Fr3Rb2AgSbP (R3m)

Fr3Rb2AgSbP was derived from Fr3K2AgSb2 (R-3m; itself a constructed crystal) by replacing 50% of the Sb by P in an ordered pattern, then replacing K by Rb.

Method
r2SCAN: meta-GGA DFT (VASP), gave the structure
HSE06: hybrid DFT (VASP), at the r2SCAN geometry
PBEsol: plane-wave DFT (VASP), relaxed for itself

Computing times, on virtual CPUs of a shared AMD EPYC server
Method | k-points | One run
r2SCAN (VASP) | 5×5×5 | 5.7 min on 2 CPUs
PBEsol (VASP) | 5×5×5 | 4.5 min on 1 CPU
HSE06 (VASP) | 3×3×3 | 3.6 min on 16 CPUs
One run is the wall time to compute the 8-atom cell from scratch, at fixed geometry with those k-points, plus any analysis of its bands, orbitals and charges, which differs between methods.

Spin-orbit coupling is left out of the properties listed below, though the crystal holds Sb. The formation energy's elemental references include orthorhombic P.

Properties
Property | r2SCAN | HSE06 | PBEsol
Band gap (eV) | 0.99 | 1.13 | 0.60
Formation energy (eV/atom) | −0.403 | n/a | −0.273
Volume per atom (Å³) | 41.76 | n/a | 39.66
Harmonic-mean electron mass (m_e) | 0.173 | n/a | 0.143
Harmonic-mean hole mass (m_e) | 1.06 | n/a | 0.89

In r2SCAN the gap is indirect; the valence edge is mainly Sb p and P p. AK13 in the program VASP disagrees on the band gap, giving 2.37 eV.

Stability
At 0 K, the machine-learned potential PET-MAD-S 1.6 finds it unstable against strain.

Structure
data_Fr3Rb2AgSbP
_symmetry_space_group_name_H-M 'R3m'
_symmetry_Int_Tables_number 160
_cell_length_a 6.312
_cell_length_b 6.312
_cell_length_c 29.048
_cell_angle_alpha 90
_cell_angle_beta 90
_cell_angle_gamma 120
loop_
_atom_site_label
_atom_site_fract_x
_atom_site_fract_y
_atom_site_fract_z
Rb1 0 0 0.7105
Rb2 0 0 0.2797
Ag1 0 0 0.5084
P1 0 0 0.5913
Sb1 0 0 0.4135
Fr1 0 0 0.9981
Fr2 0 0 0.8622
Fr3 0 0 0.1364